Relaxed surfaces of Ag2CuPTe4 (I-4)

Miller indices refer to the conventional cell with roughly a = 6.3 Å, c = 11.7 Å. A slab's termination, or an adsorbate's site, needn't be the most stable one. Unless it was free, the lattice is the bulk crystal's, which may come from another functional.

A (101) slab (12 Ag, 6 Cu, 6 P and 24 Te atoms), relaxed in r2SCAN+rVV10 with the first 22 atoms held:
48
Lattice="6.273 0 0 0 13.0697 0 0 0 30.9097" pbc="T T F"
Te 1.361 1.56 11.999
Te 4.497 8.094 11.999
Ag 0 6.039 12.703
Ag 3.137 12.574 12.703
Te 4.668 3.901 13.558
Te 1.532 10.436 13.558
Cu 0 2.019 14.079
Cu 3.137 8.553 14.079
Te 4.912 0.019 14.814
Te 1.776 6.554 14.814
P 3.137 4.533 15.455
P 0 11.068 15.455
Te 1.605 2.595 15.945
Te 4.741 9.13 15.945
Ag 3.137 0.513 16.831
Ag 0 7.048 16.831
Te 4.497 5.084 17.502
Te 1.361 11.619 17.502
Ag 0 3.028 18.206
Ag 3.137 9.563 18.206
Te 4.668 0.89 19.061
Te 1.532 7.425 19.061
Te 4.523 6.753 8.067
Te 1.161 13.064 8.065
Ag 2.978 1.791 8.643
Te 1.741 9.264 9.03
Te 5.249 3.04 9.098
Cu 2.729 11.53 9.301
Cu 6.022 5.431 9.463
P 6.181 0.846 10.042
P 3.164 7.456 9.958
Te 4.765 11.887 10.616
Te 1.833 5.463 10.711
Ag 3.403 3.207 11.153
Ag 0.232 9.797 11.209
Cu 3.218 5.631 19.626
Cu 0.087 12.179 19.713
Te 1.755 3.637 20.25
Te 5.008 10.066 20.219
P 3.065 1.567 20.887
P 0.016 8.018 20.983
Te 1.937 12.441 21.435
Te 4.65 6.26 21.596
Ag 5.858 3.811 21.778
Ag 3.005 9.748 21.915
Ag 6.128 0.72 22.294
Te 4.089 2.183 23.07
Te 1.051 8.494 23.126

A (101) slab (6 Ag, 3 Cu, 3 P and 12 Te atoms), relaxed in r2SCAN+rVV10 with the first 10 atoms held:
24
Lattice="6.273 0 0 -3.1365 6.5349 0 0 0 30.2051" pbc="T T F"
Te 1.361 1.56 11.999
Ag 0 6.039 12.703
Te -1.605 3.901 13.558
Cu 0 2.019 14.079
Te 4.912 0.019 14.814
P 3.137 4.533 15.455
Te 1.605 2.595 15.945
Ag 3.137 0.513 16.831
Te -1.776 5.084 17.502
Ag 0 3.028 18.206
Te 1.046 0.131 7.853
Ag 2.949 1.8 8.612
Te -1.111 3.128 9.119
Cu -0.292 5.573 9.129
P -0.067 0.955 9.988
Te 1.654 5.494 10.595
Ag 3.313 3.291 11.183
Te 4.676 0.876 19.011
Cu 3.235 5.625 19.647
Te 1.834 3.596 20.23
P 3.171 1.533 20.945
Te -1.59 6.295 21.58
Ag -0.407 3.869 21.669
Te 4.446 1.962 22.931

A (110) slab (6 Ag, 3 Cu, 3 P and 12 Te atoms), relaxed in r2SCAN+rVV10 with the first 8 atoms held:
24
Lattice="7.2486 0 0 -1.8199 7.0164 0 0 0 25.7827" pbc="T T F"
Te 0.323 2.707 11.636
Ag 0 0 11.808
Cu 2.714 3.508 11.808
Te 2.889 6.024 11.981
Te 3.717 2.514 13.905
P 3.624 0 14.026
Ag -0.91 3.508 14.026
Te -0.606 6.296 14.147
Te 3.026 6.24 6.76
Te 0.073 2.551 7.62
Cu 6.658 0.15 8.112
Ag 2.361 4.019 8.051
Ag 2.179 6.822 9.301
Te -0.665 6.069 9.492
P 6.317 3.547 9.617
Te 3.959 2.67 9.765
Te 3.082 6.141 16.036
Cu 0.013 0.075 16.26
Te 0.109 2.622 16.398
Ag 2.762 3.348 16.371
Ag 3.283 0.552 17.782
Te -0.882 6.138 18.414
P -0.829 3.624 18.494
Te 4.008 3.031 18.769

A (102) slab (10 Ag, 5 Cu, 5 P and 20 Te atoms), relaxed in r2SCAN+rVV10 with the first 8 atoms held:
40
Lattice="6.273 0 0 0 16.9962 0 0 0 23.1438" pbc="T T F"
Te 1.605 3.808 11.432
Ag 3.137 1.552 11.596
P 3.137 5.801 11.596
Te 1.776 7.92 11.644
Cu 3.137 10.05 11.596
Ag 3.137 14.299 11.596
Te 1.361 16.473 11.594
Te 1.532 12 11.712
Te 1.281 4.185 7.085
Te 1.512 8.634 7.077
Te 1.801 12.398 7.214
P 3.285 10.369 7.305
Te 1.315 16.568 7.487
Ag 2.585 6.369 8.046
Cu 2.676 14.561 8.095
Ag 2.457 2.021 8.2
Cu 0.212 3.83 9.297
Ag 0.072 8.092 9.398
Ag 0.134 12.238 9.352
Te 4.778 14.471 9.371
Te 4.923 1.79 9.49
Te 4.508 10.249 9.497
P 6.18 16.586 9.501
Te 4.729 5.746 9.592
Te 4.845 9.862 13.508
Ag 0.038 3.493 13.731
Te 4.583 5.719 13.671
P 6.203 12.003 13.7
Te 4.661 1.247 13.784
Te 4.914 14.202 13.754
Cu 0.066 16.333 13.771
Ag 0.342 7.696 14.019
Ag 2.569 9.684 15.022
Ag 2.638 14.026 15.156
Cu 2.664 5.414 15.254
Te 1.118 11.883 15.836
Te 1.552 16.424 15.82
P 3.226 1.278 15.861
Te 1.68 3.238 15.944
Te 1.739 7.434 16.3

A (001) slab (12 Ag, 6 Cu, 6 P and 24 Te atoms), relaxed in r2SCAN+rVV10 with the first 24 atoms held:
48
Lattice="8.8714 0 0 0 8.8714 0 0 0 30.1336" pbc="T T F"
Te 2.097 0.173 11.468
Te 2.339 4.263 11.468
Te 6.533 4.608 11.468
Te 6.774 8.699 11.468
P 2.218 2.218 12.933
Ag 6.654 2.218 12.933
Ag 2.218 6.654 12.933
P 6.654 6.654 12.933
Te 4.263 2.097 14.398
Te 0.173 2.339 14.398
Te 8.699 6.533 14.398
Te 4.608 6.774 14.398
Ag 0 0 15.799
Cu 4.436 0 15.799
Cu 0 4.436 15.799
Ag 4.436 4.436 15.799
Te 6.533 0.173 17.201
Te 6.774 4.263 17.201
Te 2.097 4.608 17.201
Te 2.339 8.699 17.201
Ag 2.218 2.218 18.666
P 6.654 2.218 18.666
P 2.218 6.654 18.666
Ag 6.654 6.654 18.666
P 6.664 3.025 7.34
P 2.074 5.927 7.319
Ag 1.996 3.572 8.044
Ag 6.489 5.343 8.236
Te 0.026 6.904 8.375
Te 4.556 2.322 8.484
Te 8.562 2.088 8.646
Te 3.992 6.614 8.745
Cu 4.435 4.406 10.005
Ag 8.861 4.577 9.966
Ag 4.461 0.141 10.116
Cu 0.011 8.798 10.076
Te 8.666 2.092 20.138
Te 4.641 2.341 20.138
Te 4.23 6.531 20.139
Te 0.205 6.781 20.137
Cu 0 0 21.588
Ag 4.436 0 21.62
Ag 0 4.436 21.612
Cu 4.436 4.436 21.583
Te 2.096 0.827 22.798
Te 2.339 3.608 22.792
Te 6.532 5.262 22.793
Te 6.776 8.043 22.796

A (211) slab (16 Ag, 8 Cu, 8 P and 32 Te atoms), relaxed in r2SCAN+rVV10 with the first 22 atoms held:
64
Lattice="11.4561 0 0 1.132 14.4529 0 0 0 25.3" pbc="T T F"
Te 7.481 0.136 10.833
Te 8.046 7.362 10.833
P 2.859 6.134 11.287
P 3.425 13.361 11.287
Te 3.19 1.255 11.456
Te 3.756 8.482 11.456
Cu 9.739 0.135 11.969
Cu 10.305 7.361 11.969
Te 10.594 2.466 12.439
Te 11.16 9.693 12.439
Ag 5.728 1.361 12.65
Ag 6.294 8.588 12.65
Te 6.799 3.907 13.147
Te 7.365 11.134 13.147
Ag 1.717 2.588 13.331
Ag 2.283 9.815 13.331
Te 2.894 5.043 13.558
Te 3.46 12.27 13.558
P 9.163 3.815 14.012
P 9.729 11.041 14.012
Te 10.06 6.163 14.181
Te 10.626 13.389 14.181
Te 1.692 10.19 7.456
Te 1.327 3.076 7.59
Te 5.204 1.717 7.695
Te 5.725 9.259 7.906
Ag 5.617 13.764 8.492
P 7.511 1.364 8.61
P 8.028 8.514 8.574
Te 9.09 10.733 8.687
Te 8.399 3.641 8.765
Ag 0.991 8.025 8.768
Ag 0.756 0.904 8.919
Cu 3.185 2.463 9.209
Cu 3.302 9.433 9.176
Te 4.201 4.82 9.621
Te 4.956 11.481 9.644
Ag 11.015 3.432 9.708
Ag 11.69 10.661 9.762
Ag 7.525 12.124 10.444
Te 11.911 6.094 10.47
Te 1.06 13.38 10.468
Ag 6.773 4.939 10.553
Cu 5.125 4.9 14.781
Cu 5.678 12.086 14.798
Te 5.864 7.354 15.195
Te 5.3 0.151 15.253
Ag 0.961 5.791 15.532
Ag 1.53 12.988 15.541
Ag 8.481 7.943 15.597
Ag 7.964 0.695 15.653
Te 1.543 1.158 15.654
Te 2.019 8.436 15.67
Ag 8.012 12.454 16.144
Te 9.284 2.989 16.352
Te 9.78 10.261 16.419
Cu 0.357 3.208 16.49
Cu 0.88 10.47 16.618
P 4.239 8.37 16.847
P 3.698 1.196 16.934
Te 4.431 3.658 16.921
Te 4.961 10.842 16.948
Te 1.951 4.609 17.801
Te 2.521 11.878 17.857

A (112) slab (6 Ag, 3 Cu, 3 P and 12 Te atoms), relaxed in r2SCAN+rVV10 with the first 8 atoms held:
24
Lattice="7.2486 0 0 0 8.8714 0 0 0 22.4104" pbc="T T F"
Te 7.074 4.263 10.71
Te 3.532 6.774 10.708
Te 6.926 0.173 10.901
Te 3.32 2.097 10.981
Cu 4.534 0 11.702
P 0.91 2.218 11.702
Ag 4.534 4.436 11.702
Ag 0.91 6.654 11.702
Te 6.212 2.31 7.13
Te 2.611 8.656 7.153
Te 2.385 4.618 7.295
Te 6.006 6.504 7.455
Ag 0.044 0.012 8.134
Ag 3.694 2.242 8.175
Cu 7.23 4.362 8.154
P 3.606 6.636 8.205
Te 0.786 2.476 14.239
Te 4.308 8.663 14.232
Te 4.189 4.713 14.45
Ag 5.358 2.263 14.537
Te 0.375 6.71 14.495
Cu 1.748 4.71 14.581
Ag 1.733 0.07 14.836
P 5.327 6.721 15.482

A (123) slab (10 Ag, 5 Cu, 5 P and 20 Te atoms), relaxed in r2SCAN+rVV10 with the first 15 atoms held:
40
Lattice="7.2486 0 0 -2.7144 13.7617 0 0 0 25.4924" pbc="T T F"
Te 3.034 4.234 10.693
Ag 2.73 13.406 11.158
Te 6.529 2.209 11.508
Cu -0.895 11.261 11.723
Te 0.108 13.542 12.15
P 2.73 9.117 12.288
Te 3.963 11.299 12.542
Ag -0.895 6.972 12.854
Te 0.319 9.417 12.955
Ag 2.73 4.828 13.419
Te 3.815 7.392 13.769
Cu 6.354 2.683 13.985
Te 0.108 4.964 14.411
P 2.73 0.538 14.55
Te 3.963 2.72 14.803
P -1.751 12.622 7.506
Te 5.599 3.449 7.64
Te 1.988 1.105 7.84
Cu 4.462 1.258 7.856
Te 3.137 13.02 8.368
Ag 1.876 10.789 8.885
Te -0.77 10.999 9.192
Ag 5.409 8.542 9.449
Te 2.736 8.449 9.83
P 5.449 3.974 9.981
Cu 1.792 6.191 10.008
Te -0.641 6.215 10.213
Ag 1.816 1.739 10.493
Te 0.248 0.576 15.038
Ag 3.404 11.726 15.216
Ag -0.301 10.233 15.636
Te 1.001 12.682 16.134
Cu 3.581 8.186 16.187
Ag 0.507 2.602 16.704
P -0.089 6.111 16.701
Ag 3.094 4.236 16.835
Te 1.155 8.254 17.006
Te 4.64 10.266 17.108
Te 4.774 6.326 17.466
Te 0.878 4.585 18.412

A (213) slab (10 Ag, 5 Cu, 5 P and 20 Te atoms), relaxed in r2SCAN+rVV10 with the first 15 atoms held:
40
Lattice="7.2486 0 0 2.7144 13.7617 0 0 0 25.3075" pbc="T T F"
P 8.159 9.829 10.757
Te 0.817 0.726 10.958
Ag 4.534 11.973 11.323
Te 4.211 2.872 11.723
Ag 5.444 0.356 11.888
Te 7.855 4.712 12.291
Cu 1.82 2.5 12.454
Te 4.359 6.876 12.581
P 5.444 4.645 13.019
Te 8.066 9.304 13.219
Ag 1.82 6.79 13.584
Te 4.211 11.45 13.985
Ag 5.444 8.934 14.15
Te 7.855 13.29 14.553
Cu 9.068 11.079 14.715
Te 7.137 0.17 7.01
Te 3.499 1.565 7.766
Te 7.357 3.857 8.189
Te 3.629 6.022 8.299
Cu 7.848 13.57 8.491
P 1.117 1.651 8.604
Ag 3.002 11.934 8.71
Ag 4.757 3.67 9.085
Te 6.966 8.141 9.341
Ag 1.313 5.854 9.743
Cu 4.65 7.383 10.1
Te 3.346 9.706 10.117
Te 7.063 12.084 10.285
Te 1.687 1.763 14.862
P 5.424 13.261 15.341
Ag 6.314 1.721 15.397
Te 5.432 4.243 15.535
Ag 2.753 4.069 15.843
Te 1.522 6.424 16.298
Cu 6.306 6.399 16.357
Te 5.039 8.39 16.915
Te 9.053 10.425 17.187
Ag 6.4 10.642 17.519
Te 5.198 13.033 17.71
P 2.653 8.174 17.753

A (121) slab (16 Ag, 8 Cu, 8 P and 32 Te atoms), relaxed in r2SCAN+rVV10 with the first 22 atoms held:
64
Lattice="11.4561 0 0 -1.132 14.4529 0 0 0 25.3" pbc="T T F"
Te 0.023 3.73 11.013
Te -0.543 10.957 11.013
Ag 10.314 6.269 11.287
Ag 9.748 13.495 11.287
Te 3.912 5.03 11.424
Te 3.346 12.256 11.424
Ag 3.435 0.269 11.969
Ag 2.869 7.495 11.969
Te 7.683 6.367 12.259
Te 7.117 13.594 12.259
P 7.446 1.496 12.65
P 6.88 8.722 12.65
Te 0.989 0.401 13.179
Te 0.423 7.628 13.179
Cu 0 2.723 13.331
Cu -0.566 9.949 13.331
Te 5.175 1.411 13.738
Te 4.609 8.637 13.738
Ag 4.011 3.95 14.012
Ag 3.445 11.176 14.012
Te 9.064 2.711 14.149
Te 8.498 9.937 14.149
Te 2.066 5.027 7.937
Te 5.722 5.888 7.946
Te 1.609 12.336 7.951
Te 6.386 13.14 8.165
Te 8.995 14.269 8.339
Te 9.593 7.101 8.479
P 7.945 5.231 8.641
Cu 0.489 6.531 9.158
Cu -0.097 13.734 9.179
Te 2.836 1.156 9.303
Te 2.186 8.479 9.344
Ag 5.645 0.41 9.455
Ag 4.915 8.053 9.514
Ag 9.843 1.929 9.906
P 2.341 3.656 9.935
Ag 9.116 9.337 9.854
P 1.755 10.959 9.957
Te 7.212 2.623 10.448
Cu 6.294 5.176 10.37
Te 6.578 10.009 10.497
Cu 5.661 12.515 10.465
Ag 8.253 5.321 14.776
Ag 7.415 12.481 14.768
Te 1.266 4.035 15.096
Te 0.765 11.188 15.145
P 0.581 6.477 15.415
P -0.007 13.587 15.366
Te 5.725 5.134 15.894
Cu 5.103 0.227 15.959
Ag 8.669 0.852 16.115
Cu 4.821 7.54 16.083
Ag 7.651 8.086 16.108
Te 5.098 12.054 16.269
Ag 3.043 10.071 16.53
Ag 3.282 2.853 16.558
Te 9.32 13.331 16.632
Te 9.886 6.376 16.679
Te 2.318 7.472 16.935
Te 2.786 0.144 16.958
Te 5.672 9.458 17.605
Te 6.517 1.411 17.748
P 5.317 3.566 17.793

A (312) slab (12 Ag, 6 Cu, 6 P and 24 Te atoms), relaxed in r2SCAN+rVV10 with the first 19 atoms held:
48
Lattice="7.2486 0 0 -3.6089 16.6019 0 0 0 25.5885" pbc="T T F"
Te -0.72 6.862 10.7
Te 0.108 10.857 10.949
Te 1.248 14.816 10.89
Ag 4.534 0.595 12.191
Ag 5.444 4.746 12.191
Cu -0.895 8.896 12.191
P 0.015 13.046 12.191
Te -2.395 13.72 12.474
Te 1.995 1.526 12.575
Te 2.822 5.521 12.824
Te 3.963 9.481 12.765
Cu 1.82 3.56 14.065
P 2.73 7.711 14.065
Ag 3.64 11.861 14.065
Ag -2.699 16.012 14.065
Te 0.319 8.385 14.348
Te 1.1 12.792 14.45
Te -0.572 4.145 14.639
Te 5.537 0.186 14.699
Te 4.694 5.768 7.374
Te 3.204 12.314 8.235
P -1.604 7.762 8.57
Te 3.169 8.11 8.698
Te 1.91 3.636 8.943
Te -3.168 16.386 8.968
Cu 4.363 4.06 9.138
Ag -1.785 11.782 9.385
Ag -1.13 14.754 9.59
Ag 1.945 6.14 10.241
Cu 3.636 13.91 10.185
P 0.827 1.859 10.339
Ag 2.94 10.517 10.306
Te 5.619 2.51 10.606
Ag -1.298 6.564 15.629
P 5.395 2.344 16.012
Ag 1.555 5.479 16.033
Cu 1.134 14.786 16.025
Ag 0.485 10.506 16.092
Te 2.967 2.92 16.314
Te -2.244 11.266 16.342
Te 3.485 7.486 16.467
Te -1.383 15.161 16.478
Cu 3.028 9.92 17.082
Ag 1.219 0.918 17.193
P -2.335 13.277 17.846
Te 2.424 13.856 18.017
Te 6.347 2.193 18.209
Te 1.515 11.255 18.53

A (114) slab (20 Ag, 10 Cu, 10 P and 40 Te atoms), relaxed in r2SCAN+rVV10 with the first 24 atoms held:
80
Lattice="8.8714 0 0 0 21.1251 0 0 0 26.5044" pbc="T T F"
Te 2.097 9.333 12.015
Te 6.533 19.896 12.015
Ag 2.218 6.53 12.082
P 6.654 6.53 12.082
P 2.218 17.093 12.082
Ag 6.654 17.093 12.082
Te 6.774 9.043 12.202
Te 2.339 19.606 12.202
Te 0.173 2.111 13.193
Te 4.608 12.674 13.193
Te 4.263 1.908 13.324
Cu 0 9.949 13.286
Ag 4.436 9.949 13.286
Te 8.699 12.47 13.324
Ag 0 20.511 13.286
Cu 4.436 20.511 13.286
Te 6.533 5.608 14.423
Te 2.097 16.17 14.423
P 2.218 2.805 14.489
Ag 6.654 2.805 14.489
Ag 2.218 13.367 14.489
P 6.654 13.367 14.489
Te 2.339 5.318 14.61
Te 6.774 15.88 14.61
Te 6.262 6.237 6.771
Te 6.86 15.721 7.749
P 2.972 3.634 7.917
Te 1.994 5.836 8.152
Te 0.271 9.876 8.208
Te 4.736 20.222 8.241
Ag 5.411 4.154 8.314
Te 4.222 9.328 8.32
Cu 4.413 6.778 8.42
Ag 8.065 7.391 8.365
Te 8.661 19.871 8.45
Ag 5.283 17.638 8.817
Cu 8.099 17.496 8.994
Te 6.549 13.354 9.277
Ag 6.687 9.728 9.514
Ag 2.291 20.581 9.59
Te 7.011 2.222 9.695
P 2.276 10.239 9.657
Te 2.466 12.713 9.732
P 6.682 20.82 9.654
Te 2.168 2.289 9.783
Te 8.788 5.792 10.616
Ag 8.856 13.388 10.721
Cu 4.586 13.631 10.845
Ag 4.636 3.088 10.865
Cu 0.158 3.302 10.942
Te 4.587 5.901 10.886
Te 0.209 16.206 10.892
Te 4.224 16.17 10.898
Te 0.325 8.738 15.532
Te 4.732 19.395 15.532
Te 4.223 8.616 15.693
Te 8.748 19.26 15.723
Ag 0.032 5.884 15.917
Cu 4.453 5.999 15.876
Cu 8.824 16.645 15.922
Ag 4.436 16.526 15.968
Ag 6.698 9.758 16.072
Ag 2.301 20.461 16.218
Ag 0.197 13.853 16.368
Te 2.075 2.026 16.843
Te 6.658 12.428 16.813
P 6.708 20.301 16.886
Ag 4.467 3.389 16.988
P 2.247 9.502 16.986
Te 6.695 1.702 17.133
Cu 8.723 3.204 17.156
Te 2.205 12.042 17.16
Cu 4.346 13.231 17.316
Ag 6.996 16.948 17.957
P 2.953 17.052 17.969
Te 0.821 15.793 18.222
Te 5.28 5.604 18.251
Te 8.054 5.234 18.401
Te 4.692 15.38 18.562
Te 6.516 19.413 19.094

A (103) slab (16 Ag, 8 Cu, 8 P and 32 Te atoms), relaxed in r2SCAN+rVV10 with the first 22 atoms held:
64
Lattice="6.273 0 0 0 22.0368 0 0 0 27.4555" pbc="T T F"
Te 4.912 0.883 11.734
Te 1.776 11.902 11.734
Cu 0 2.983 12.096
Cu 3.137 14.001 12.096
Te 4.668 4.874 12.584
Te 1.532 15.892 12.584
Ag 0 7.153 12.912
Ag 3.137 18.171 12.912
Te 4.497 9.286 13.328
Te 1.361 20.304 13.328
Ag 3.137 0.304 13.728
Ag 0 11.323 13.728
Te 1.605 2.55 14
Te 4.741 13.568 14
P 3.137 4.474 14.544
P 0 15.493 14.544
Te 1.776 6.545 14.998
Te 4.912 17.563 14.998
Cu 3.137 8.644 15.36
Cu 0 19.663 15.36
Te 1.532 10.535 15.848
Te 4.668 21.554 15.848
Te 4.593 2.544 7.25
P 0.118 4.19 7.898
Te 1.717 12.984 7.877
P 3.072 14.912 8.131
Te 1.756 17.051 8.098
Ag 5.958 0.518 8.174
Te 4.929 6.187 8.277
Te 4.481 10.192 9.247
Cu 2.719 18.925 9.381
Te 1.589 21.199 9.404
Ag 3.287 1.571 9.517
Cu 5.874 8.13 9.507
Ag 6.034 12.44 9.814
Te 1.327 3.587 10.038
Te 4.548 14.764 10.144
Ag 3.247 5.538 10.308
Ag 0.235 16.735 10.317
Te 4.796 18.825 10.749
Te 1.678 7.781 10.77
P 3.115 9.809 11.269
P 6.251 20.832 11.313
Ag 0.29 1.642 16.332
Ag 3.277 12.739 16.378
Te 4.626 3.876 16.515
Te 1.491 15.066 16.476
Ag 0.289 5.872 17.238
Te 4.873 8.107 17.157
Ag 3.511 16.916 17.233
Te 1.689 19.04 17.16
P 6.083 10.273 17.716
Cu 2.732 3.027 17.883
P 3.19 20.989 17.855
Cu 5.849 15.525 17.96
Te 1.736 0.873 18.576
Ag 2.562 7.561 18.604
Te 4.959 13.101 18.624
Ag 5.683 18.111 18.668
Ag 2.788 11.627 18.997
Te 1.942 4.999 19.176
Te 1.154 9.664 19.7
Te 4.146 15.813 19.673
Te 4.502 20.351 19.76

A (100) slab (8 Ag, 4 Cu, 4 P and 16 Te atoms), relaxed in r2SCAN+rVV10:
32
Lattice="6.273 0 0 0 11.4659 0 0 0 27.0192" pbc="T T F"
Te 2.166 5.156 6.911
Te 4.39 6.748 7.593
Cu 0.323 5.717 8.667
P 2.893 8.543 8.748
Ag 2.386 3.813 9.231
Ag 6.198 11.346 9.631
Te 5.135 4.18 10.184
Te 1.465 7.247 10.315
Te 4.346 9.701 10.44
Te 1.743 1.515 10.587
Ag 3.2 5.514 11.55
P 0.013 2.752 11.961
Cu 3.122 11.353 11.972
Ag 6.162 8.497 12.299
Te 4.924 1.09 13.308
Te 1.418 4.314 13.364
Te 4.485 6.823 13.711
Te 1.719 10.047 13.656
Ag 3.247 2.764 14.721
Cu 0.014 5.62 15.047
P 3.123 8.485 15.058
Ag 6.21 11.247 15.469
Te 1.393 7.248 16.432
Te 5.064 3.968 16.58
Te 1.671 1.514 16.704
Te 4.275 9.913 16.836
Ag 3.211 5.613 17.388
Ag 0.751 9.546 17.788
P 0.243 2.81 18.271
Cu 2.813 11.45 18.353
Te 5.02 1.015 19.426
Te 0.97 10.889 20.108
